Relaxed structures from a DFT study of Ni on Mo's site at the stacking fault on (110) in MoSi2 (I4/mmm)

They can include metastable forms and reference structures, such as a clean host or a free molecule. Learned potentials proposed many of the starting structures, and made any amorphous part.

A guest at one site (Mo43NiSi88), relaxed in r2SCAN:
132
Lattice="9.035 0 0 4.4965 7.8366 0 -2.2587 0 24.8242" pbc="T T T"
Si 1.114 0.645 1.177
Si 5.632 0.645 1.177
Mo 3.383 1.959 1.181
Mo 7.901 1.959 1.181
Si 5.652 3.273 1.177
Si 10.169 3.273 1.177
Si 3.363 4.564 1.177
Si 7.88 4.564 1.178
Mo 5.631 5.877 1.182
Mo 10.149 5.877 1.183
Si 7.9 7.191 1.177
Si 12.417 7.191 1.178
Mo 0.001 0 3.45
Mo 4.519 -0.001 3.449
Si 2.271 1.314 3.44
Si 6.787 1.313 3.441
Si 4.496 2.603 3.44
Si 9.014 2.604 3.441
Mo 2.248 3.918 3.449
Mo 6.766 3.918 3.449
Si 4.517 5.232 3.441
Si 9.034 5.232 3.442
Si 6.746 6.523 3.441
Si 11.264 6.522 3.442
Si 1.112 0.644 5.705
Si 5.636 0.645 5.699
Mo 3.383 1.959 5.721
Mo 7.901 1.959 5.713
Si 5.655 3.274 5.704
Si 10.166 3.273 5.699
Si 3.363 4.564 5.698
Si 7.878 4.56 5.709
Mo 5.631 5.877 5.712
Mo 10.149 5.877 5.723
Si 7.9 7.19 5.698
Si 12.42 7.194 5.71
Mo 0.01 0.01 7.987
Mo 4.526 0.002 7.987
Si 2.267 1.314 7.962
Si 6.792 1.309 7.974
Si 4.501 2.603 7.96
Si 9.01 2.608 7.974
Mo 2.242 3.915 7.988
Mo 6.757 3.908 7.986
Si 4.514 5.231 7.955
Si 9.029 5.223 7.968
Si 6.751 6.524 7.955
Si 11.27 6.532 7.968
Ni 3.388 1.96 9.971
Si 1.181 0.653 10.242
Si 5.662 0.652 10.22
Mo 7.9 1.96 10.243
Si 1.104 3.266 10.222
Si 5.588 3.266 10.241
Si 3.405 4.557 10.18
Si 7.898 4.569 10.219
Mo 5.632 5.878 10.208
Mo 10.149 5.878 10.228
Si 3.365 7.187 10.219
Si 7.859 7.199 10.18
Si 7.931 0.62 12.441
Si 3.371 0.705 12.398
Si 3.392 3.212 12.397
Si 7.868 3.299 12.44
Si 10.178 4.548 12.433
Si 5.647 4.558 12.438
Mo 3.371 5.843 12.417
Mo 7.889 5.911 12.418
Si 5.614 7.198 12.439
Si 10.118 7.208 12.433
Mo 1.12 1.935 12.452
Mo 5.644 1.984 12.451
Mo 2.252 0.002 14.671
Si 0.003 1.319 14.687
Si 4.525 1.307 14.684
Si 2.239 2.611 14.684
Si 6.761 2.6 14.687
Mo 4.512 3.916 14.67
Mo 9.022 3.928 14.662
Si 2.263 5.224 14.679
Si 6.777 5.238 14.68
Si 4.483 6.517 14.68
Si 8.997 6.531 14.679
Mo 11.273 7.827 14.662
Si -1.148 0.642 16.947
Si 3.369 0.644 16.947
Mo 1.122 1.961 16.937
Mo 5.643 1.958 16.937
Si 3.395 3.274 16.946
Si 7.912 3.276 16.947
Si 1.103 4.564 16.948
Si 5.619 4.564 16.944
Mo 3.371 5.878 16.94
Mo 7.89 5.877 16.94
Si 5.642 7.192 16.944
Si 10.158 7.191 16.947
Mo 2.258 0.001 19.205
Mo 6.776 0 19.207
Si 0.01 1.315 19.209
Si 4.528 1.314 19.21
Si 2.237 2.604 19.21
Si 6.755 2.604 19.21
Mo 4.507 3.918 19.206
Mo 9.024 3.919 19.206
Si 2.258 5.232 19.21
Si 6.776 5.232 19.21
Si 4.485 6.523 19.21
Si 9.003 6.523 19.21
Si -1.145 0.646 21.474
Si 3.372 0.645 21.474
Mo 1.124 1.959 21.472
Mo 5.641 1.959 21.473
Si 3.393 3.273 21.474
Si 7.91 3.273 21.474
Si 1.103 4.564 21.474
Si 5.621 4.564 21.474
Mo 3.372 5.877 21.473
Mo 7.889 5.878 21.473
Si 5.641 7.192 21.474
Si 10.158 7.191 21.474
Mo 2.258 0 23.739
Mo 6.776 0 23.739
Si 0.01 1.314 23.737
Si 4.527 1.314 23.738
Si 2.238 2.604 23.737
Si 6.756 2.605 23.738
Mo 4.507 3.918 23.74
Mo 9.024 3.918 23.739
Si 2.258 5.232 23.738
Si 6.776 5.232 23.739
Si 4.487 6.523 23.738
Si 9.004 6.523 23.739

A guest at one site (Mo43NiSi88), relaxed in r2SCAN:
132
Lattice="9.035 0 0 4.4965 7.8366 0 -2.2587 0 24.8242" pbc="T T T"
Si 1.114 0.645 1.168
Si 5.632 0.646 1.175
Mo 3.383 1.959 1.177
Mo 7.9 1.96 1.175
Si 5.652 3.273 1.177
Si 10.169 3.273 1.174
Si 3.363 4.563 1.174
Si 7.88 4.563 1.177
Mo 5.632 5.876 1.175
Mo 10.148 5.877 1.177
Si 7.9 7.191 1.174
Si 12.418 7.191 1.168
Mo 0 0 3.431
Mo 4.518 0 3.442
Si 2.273 1.316 3.431
Si 6.784 1.314 3.434
Si 4.497 2.604 3.445
Si 9.016 2.607 3.433
Mo 2.249 3.918 3.441
Mo 6.766 3.918 3.449
Si 4.516 5.229 3.433
Si 9.035 5.232 3.445
Si 6.748 6.522 3.434
Si 11.259 6.52 3.431
Si 1.114 0.647 5.658
Si 5.637 0.65 5.704
Mo 3.375 1.951 5.714
Mo 7.9 1.964 5.698
Si 5.654 3.273 5.714
Si 10.163 3.272 5.704
Si 3.369 4.565 5.704
Si 7.878 4.563 5.714
Mo 5.632 5.872 5.698
Mo 10.156 5.884 5.714
Si 7.894 7.186 5.704
Si 12.418 7.189 5.658
Ni 4.497 7.836 7.615
Mo 4.518 0 7.987
Si 2.271 1.312 7.965
Si 6.843 1.283 7.973
Si 9.014 2.544 7.978
Si 4.498 2.612 7.973
Mo 2.249 3.918 7.97
Mo 6.766 3.918 7.997
Si 9.034 5.225 7.972
Si 4.518 5.291 7.978
Si 11.261 6.524 7.965
Si 6.69 6.553 7.973
Si 1.077 0.647 10.197
Si 5.683 0.646 10.223
Mo 3.363 1.949 10.219
Si 1.1 3.257 10.224
Si 5.601 3.273 10.221
Si 3.397 4.58 10.225
Si 7.931 4.564 10.221
Mo 10.17 5.888 10.218
Si 3.419 7.189 10.197
Si 7.848 7.19 10.223
Mo 7.922 1.975 10.256
Mo 5.61 5.861 10.257
Si 3.399 0.646 12.434
Si 7.92 0.639 12.444
Mo 1.122 1.968 12.446
Mo 5.631 1.958 12.435
Si 3.359 3.271 12.437
Si 7.87 3.274 12.444
Si 5.661 4.562 12.444
Si 10.172 4.567 12.437
Mo 3.374 5.869 12.447
Mo 7.9 5.879 12.434
Si 5.611 7.198 12.444
Si 10.132 7.191 12.434
Mo 2.26 0 14.679
Mo 6.774 0.001 14.68
Si 0.011 1.311 14.688
Si 4.527 1.312 14.685
Si 2.234 2.608 14.686
Si 6.751 2.607 14.687
Mo 4.508 3.919 14.68
Mo 9.022 3.918 14.68
Si 2.261 5.23 14.686
Si 6.78 5.23 14.687
Si 4.485 6.526 14.688
Si 9.003 6.525 14.685
Si -1.146 0.644 16.949
Si 3.371 0.645 16.949
Mo 1.125 1.959 16.946
Mo 5.641 1.959 16.946
Si 3.394 3.274 16.948
Si 7.912 3.275 16.948
Si 1.102 4.563 16.948
Si 5.619 4.563 16.948
Mo 3.372 5.878 16.946
Mo 7.89 5.878 16.946
Si 5.643 7.193 16.949
Si 10.16 7.192 16.949
Mo 2.259 0 19.211
Mo 6.776 0 19.21
Si 0.011 1.314 19.21
Si 4.528 1.315 19.211
Si 2.238 2.604 19.211
Si 6.755 2.604 19.211
Mo 4.507 3.919 19.21
Mo 9.024 3.918 19.21
Si 2.259 5.233 19.211
Si 6.776 5.233 19.21
Si 4.486 6.523 19.211
Si 9.003 6.523 19.211
Si -1.144 0.646 21.473
Si 3.373 0.646 21.473
Mo 1.124 1.959 21.474
Mo 5.642 1.959 21.473
Si 3.393 3.273 21.474
Si 7.91 3.273 21.473
Si 1.104 4.564 21.473
Si 5.621 4.564 21.474
Mo 3.372 5.878 21.473
Mo 7.889 5.877 21.474
Si 5.641 7.191 21.473
Si 10.158 7.191 21.473
Mo 2.259 0 23.737
Mo 6.776 0 23.735
Si 0.01 1.314 23.735
Si 4.527 1.314 23.736
Si 2.239 2.605 23.736
Si 6.755 2.605 23.736
Mo 4.507 3.918 23.737
Mo 9.024 3.918 23.737
Si 2.258 5.232 23.736
Si 6.775 5.232 23.736
Si 4.487 6.522 23.736
Si 9.003 6.523 23.735

A guest at one site (Mo43NiSi88), relaxed in r2SCAN:
132
Lattice="9.035 0 0 4.4965 7.8366 0 -2.2587 0 24.8242" pbc="T T T"
Si 1.116 0.646 1.182
Si 5.634 0.647 1.174
Mo 3.383 1.959 1.183
Mo 7.9 1.959 1.181
Si 5.65 3.272 1.182
Si 10.167 3.271 1.174
Si 3.365 4.565 1.174
Si 7.877 4.562 1.182
Mo 5.631 5.877 1.181
Mo 10.149 5.877 1.192
Si 7.897 7.19 1.174
Si 12.42 7.193 1.182
Si 6.777 1.308 3.437
Si 9.024 2.61 3.437
Mo 2.243 3.928 3.436
Si 4.508 5.227 3.438
Si 9.028 5.228 3.443
Si 6.754 6.527 3.438
Si 11.27 6.526 3.443
Mo 9.019 7.827 3.436
Mo 0.011 0.007 3.452
Si 2.287 1.325 3.461
Si 4.479 2.593 3.461
Mo 6.755 3.911 3.452
Si 1.091 0.632 5.704
Si 5.595 0.656 5.701
Ni 3.383 1.958 5.676
Mo 7.9 1.959 5.708
Si 5.675 3.285 5.704
Si 10.206 3.262 5.702
Si 3.353 4.527 5.703
Si 7.883 4.565 5.703
Mo 5.631 5.877 5.708
Mo 10.149 5.877 5.709
Si 7.909 7.227 5.703
Si 12.414 7.189 5.703
Si 2.296 1.325 7.937
Si 4.471 2.593 7.937
Mo 0.01 0.007 7.964
Si 6.778 1.306 7.967
Si 9.023 2.612 7.967
Mo 2.247 3.928 7.987
Mo 6.756 3.911 7.964
Si 4.509 5.224 7.968
Si 9.028 5.226 7.962
Si 6.754 6.531 7.968
Si 11.27 6.529 7.961
Mo 9.016 7.827 7.987
Si 5.665 0.648 10.217
Si 1.148 0.65 10.208
Mo 3.383 1.959 10.219
Mo 7.901 1.959 10.21
Si 1.101 3.271 10.217
Si 5.619 3.268 10.208
Si 3.395 4.566 10.216
Si 7.905 4.564 10.21
Mo 5.632 5.878 10.212
Mo 10.148 5.877 10.202
Si 3.357 7.191 10.21
Si 7.867 7.188 10.216
Si 3.404 0.647 12.429
Si 7.92 0.648 12.428
Mo 1.122 1.961 12.426
Mo 5.643 1.958 12.425
Si 3.362 3.271 12.429
Si 7.88 3.271 12.428
Si 5.651 4.564 12.427
Si 10.167 4.569 12.43
Mo 3.37 5.878 12.426
Mo 7.891 5.877 12.427
Si 5.61 7.191 12.427
Si 10.13 7.186 12.43
Mo 2.258 0 14.668
Mo 6.776 0 14.67
Si 0.012 1.312 14.681
Si 4.53 1.312 14.68
Si 2.236 2.607 14.68
Si 6.753 2.607 14.68
Mo 4.507 3.918 14.668
Mo 9.024 3.918 14.669
Si 2.261 5.23 14.681
Si 6.778 5.23 14.681
Si 4.484 6.525 14.68
Si 9.001 6.525 14.681
Si -1.147 0.644 16.945
Si 3.371 0.644 16.945
Mo 1.124 1.959 16.938
Mo 5.642 1.96 16.939
Si 3.395 3.275 16.945
Si 7.912 3.275 16.945
Si 1.101 4.562 16.945
Si 5.619 4.563 16.945
Mo 3.373 5.878 16.939
Mo 7.89 5.878 16.938
Si 5.643 7.193 16.945
Si 10.161 7.193 16.945
Mo 2.259 0.001 19.206
Mo 6.776 0 19.207
Si 0.011 1.315 19.209
Si 4.528 1.315 19.209
Si 2.237 2.604 19.209
Si 6.755 2.604 19.209
Mo 4.507 3.919 19.207
Mo 9.025 3.919 19.206
Si 2.259 5.233 19.209
Si 6.777 5.233 19.21
Si 4.486 6.523 19.209
Si 9.003 6.522 19.21
Si -1.145 0.645 21.473
Si 3.373 0.645 21.474
Mo 1.124 1.959 21.472
Mo 5.641 1.959 21.473
Si 3.393 3.273 21.473
Si 7.91 3.273 21.474
Si 1.103 4.564 21.474
Si 5.621 4.564 21.475
Mo 3.372 5.877 21.473
Mo 7.89 5.877 21.474
Si 5.641 7.191 21.474
Si 10.159 7.192 21.475
Mo 6.777 0 23.742
Si 0.012 1.315 23.738
Si 4.527 1.313 23.738
Si 2.236 2.603 23.738
Si 6.756 2.605 23.738
Mo 4.506 3.918 23.742
Mo 9.023 3.92 23.739
Si 2.258 5.232 23.738
Si 6.776 5.232 23.741
Si 4.487 6.523 23.738
Si 9.004 6.523 23.74
Mo 6.756 7.835 23.739

A guest at one site (Mo43NiSi88), relaxed in r2SCAN:
132
Lattice="9.035 0 0 4.4965 7.8366 0 -2.2587 0 24.8242" pbc="T T T"
Si 1.094 0.633 1.175
Si 5.599 0.656 1.174
Ni 3.384 1.958 1.18
Mo 7.901 1.959 1.176
Si 5.672 3.284 1.175
Si 10.202 3.261 1.175
Si 3.356 4.529 1.174
Si 7.885 4.566 1.175
Mo 5.631 5.877 1.176
Mo 10.149 5.877 1.176
Si 7.906 7.225 1.174
Si 12.412 7.188 1.175
Mo 0.012 0.007 3.43
Si 2.289 1.326 3.414
Si 6.776 1.308 3.441
Si 4.476 2.592 3.414
Si 9.024 2.61 3.441
Mo 2.243 3.927 3.448
Mo 6.754 3.911 3.43
Si 4.508 5.226 3.441
Si 9.028 5.228 3.434
Si 6.755 6.528 3.441
Si 11.269 6.526 3.434
Mo 9.019 7.828 3.448
Si 1.115 0.645 5.695
Si 5.632 0.646 5.704
Mo 3.383 1.959 5.702
Mo 7.9 1.959 5.702
Si 5.651 3.273 5.695
Si 10.169 3.272 5.704
Si 3.363 4.563 5.704
Si 7.875 4.56 5.696
Mo 5.631 5.877 5.702
Mo 10.149 5.877 5.691
Si 7.899 7.192 5.704
Si 12.422 7.194 5.695
Mo 0.001 0 7.969
Si 2.274 1.313 7.963
Si 6.788 1.311 7.963
Si 4.493 2.605 7.963
Si 9.013 2.607 7.963
Mo 2.248 3.92 7.973
Mo 6.765 3.918 7.969
Si 4.519 5.23 7.963
Si 9.038 5.23 7.961
Si 6.744 6.525 7.963
Si 11.26 6.524 7.961
Mo 9.016 7.835 7.973
Si 1.144 0.647 10.215
Si 5.661 0.647 10.214
Mo 3.383 1.959 10.217
Mo 7.901 1.959 10.215
Si 1.105 3.271 10.214
Si 5.622 3.271 10.214
Si 3.391 4.565 10.214
Si 7.91 4.566 10.214
Mo 5.632 5.878 10.215
Mo 10.149 5.877 10.216
Si 3.353 7.189 10.213
Si 7.871 7.19 10.214
Si 3.402 0.647 12.432
Si 7.92 0.648 12.431
Mo 1.124 1.959 12.429
Mo 5.642 1.959 12.43
Si 3.363 3.271 12.431
Si 7.881 3.271 12.431
Si 5.651 4.566 12.431
Si 10.168 4.566 12.431
Mo 3.372 5.877 12.429
Mo 7.889 5.878 12.429
Si 5.611 7.19 12.431
Si 10.128 7.189 12.431
Mo 2.258 0 14.672
Mo 6.776 0 14.673
Si 0.013 1.312 14.682
Si 4.53 1.312 14.683
Si 2.235 2.607 14.683
Si 6.753 2.607 14.683
Mo 4.507 3.919 14.673
Mo 9.024 3.919 14.671
Si 2.26 5.23 14.683
Si 6.779 5.231 14.683
Si 4.484 6.525 14.683
Si 9.001 6.525 14.683
Si -1.147 0.644 16.946
Si 3.37 0.644 16.947
Mo 1.124 1.96 16.94
Mo 5.642 1.96 16.942
Si 3.395 3.275 16.946
Si 7.913 3.275 16.947
Si 1.101 4.562 16.947
Si 5.619 4.562 16.947
Mo 3.372 5.878 16.942
Mo 7.89 5.878 16.942
Si 5.644 7.193 16.947
Si 10.161 7.193 16.947
Mo 6.777 0.001 19.212
Si 0.014 1.316 19.211
Si 4.528 1.314 19.211
Si 2.235 2.602 19.211
Si 6.755 2.605 19.211
Mo 4.506 3.918 19.212
Mo 9.024 3.92 19.208
Si 2.258 5.233 19.211
Si 6.777 5.233 19.213
Si 4.486 6.523 19.211
Si 9.003 6.522 19.213
Mo 6.756 7.835 19.208
Si -1.142 0.647 21.479
Si 3.375 0.647 21.47
Mo 1.124 1.959 21.477
Mo 5.642 1.959 21.476
Si 3.39 3.272 21.479
Si 7.908 3.271 21.47
Si 1.106 4.564 21.47
Si 5.618 4.562 21.479
Mo 3.372 5.877 21.476
Mo 7.89 5.877 21.486
Si 5.638 7.19 21.47
Si 10.162 7.193 21.479
Mo 6.788 0.007 23.746
Si 4.517 1.308 23.733
Si 6.766 2.61 23.733
Mo 4.495 3.911 23.746
Mo 9.019 3.927 23.728
Si 2.248 5.226 23.733
Si 6.768 5.228 23.739
Si 4.497 6.529 23.733
Si 9.011 6.527 23.739
Mo 6.76 7.827 23.728
Si 0.029 1.325 23.761
Si 2.219 2.593 23.761

A guest at one site (Mo43NiSi88), relaxed in r2SCAN:
132
Lattice="9.035 0 0 4.4965 7.8366 0 -2.2587 0 24.8242" pbc="T T T"
Si 5.612 0.634 1.15
Si 1.125 0.651 1.178
Mo 3.378 1.968 1.183
Mo 7.889 1.952 1.165
Si 5.641 3.266 1.178
Si 10.162 3.269 1.171
Si 3.37 4.568 1.171
Si 7.89 4.57 1.178
Mo 5.643 5.884 1.165
Mo 10.154 5.869 1.183
Si 7.919 7.202 1.151
Si 12.407 7.185 1.178
Mo 0 0 3.436
Mo 4.517 0 3.435
Si 2.268 1.312 3.441
Si 6.785 1.313 3.432
Si 4.499 2.605 3.441
Si 9.011 2.602 3.432
Mo 2.248 3.918 3.425
Mo 6.766 3.918 3.436
Si 4.521 5.234 3.432
Si 9.033 5.231 3.441
Si 6.747 6.523 3.432
Si 11.264 6.524 3.441
Si 1.113 0.644 5.7
Si 5.627 0.642 5.7
Mo 3.382 1.961 5.705
Mo 7.899 1.958 5.701
Si 5.653 3.274 5.7
Si 10.172 3.274 5.698
Si 3.36 4.562 5.698
Si 7.879 4.562 5.7
Mo 5.632 5.878 5.701
Mo 10.15 5.875 5.705
Si 7.905 7.194 5.7
Si 12.419 7.192 5.7
Mo 0 0 7.973
Mo 4.518 0 7.975
Si 2.272 1.312 7.964
Si 6.789 1.311 7.964
Si 4.494 2.606 7.964
Si 9.012 2.606 7.963
Mo 2.249 3.918 7.973
Mo 6.766 3.918 7.973
Si 4.52 5.23 7.963
Si 9.038 5.23 7.964
Si 6.743 6.525 7.964
Si 11.26 6.524 7.964
Si 1.144 0.647 10.215
Si 5.661 0.647 10.215
Mo 3.383 1.959 10.218
Mo 7.901 1.959 10.216
Si 1.106 3.272 10.214
Si 5.622 3.271 10.215
Si 3.391 4.565 10.214
Si 7.91 4.565 10.215
Mo 5.631 5.878 10.216
Mo 10.149 5.877 10.218
Si 3.353 7.189 10.215
Si 7.871 7.19 10.215
Si 3.402 0.647 12.432
Si 7.92 0.648 12.432
Mo 1.124 1.959 12.429
Mo 5.641 1.959 12.431
Si 3.362 3.271 12.432
Si 7.881 3.271 12.433
Si 5.651 4.566 12.432
Si 10.167 4.565 12.433
Mo 3.372 5.877 12.431
Mo 7.89 5.878 12.429
Si 5.611 7.189 12.432
Si 10.128 7.189 12.432
Mo 2.258 0 14.672
Mo 6.776 0 14.674
Si 0.013 1.312 14.683
Si 4.53 1.312 14.683
Si 2.235 2.607 14.683
Si 6.753 2.607 14.684
Mo 4.507 3.918 14.674
Mo 9.024 3.918 14.674
Si 2.261 5.23 14.684
Si 6.779 5.231 14.683
Si 4.483 6.525 14.683
Si 9.001 6.525 14.683
Si -1.146 0.645 16.947
Si 3.368 0.643 16.947
Mo 1.123 1.961 16.942
Mo 5.641 1.959 16.946
Si 3.394 3.274 16.947
Si 7.913 3.275 16.95
Si 1.101 4.562 16.95
Si 5.62 4.563 16.947
Mo 3.373 5.878 16.946
Mo 7.891 5.876 16.942
Si 5.646 7.195 16.947
Si 10.16 7.193 16.947
Mo 2.259 0 19.212
Mo 6.776 0 19.211
Si 0.009 1.313 19.207
Si 4.526 1.313 19.215
Si 2.24 2.605 19.206
Si 6.752 2.603 19.215
Mo 4.507 3.918 19.211
Mo 9.025 3.919 19.222
Si 2.262 5.235 19.215
Si 6.774 5.232 19.207
Si 4.488 6.524 19.215
Si 9.005 6.524 19.206
Si 3.353 0.634 21.496
Si -1.134 0.651 21.469
Mo 1.119 1.968 21.464
Mo 5.63 1.952 21.482
Si 3.383 3.267 21.469
Si 7.903 3.269 21.476
Si 1.111 4.568 21.476
Si 5.631 4.57 21.469
Mo 3.384 5.884 21.482
Mo 7.895 5.869 21.464
Si 5.66 7.203 21.497
Si 10.148 7.186 21.469
Ni 2.259 0 23.736
Mo 6.776 0 23.736
Si 0.043 1.303 23.736
Si 4.547 1.325 23.736
Si 2.231 2.571 23.736
Si 6.761 2.607 23.736
Mo 4.507 3.918 23.736
Mo 9.024 3.918 23.736
Si 2.253 5.229 23.736
Si 6.783 5.266 23.736
Si 4.467 6.511 23.735
Si 8.971 6.534 23.735
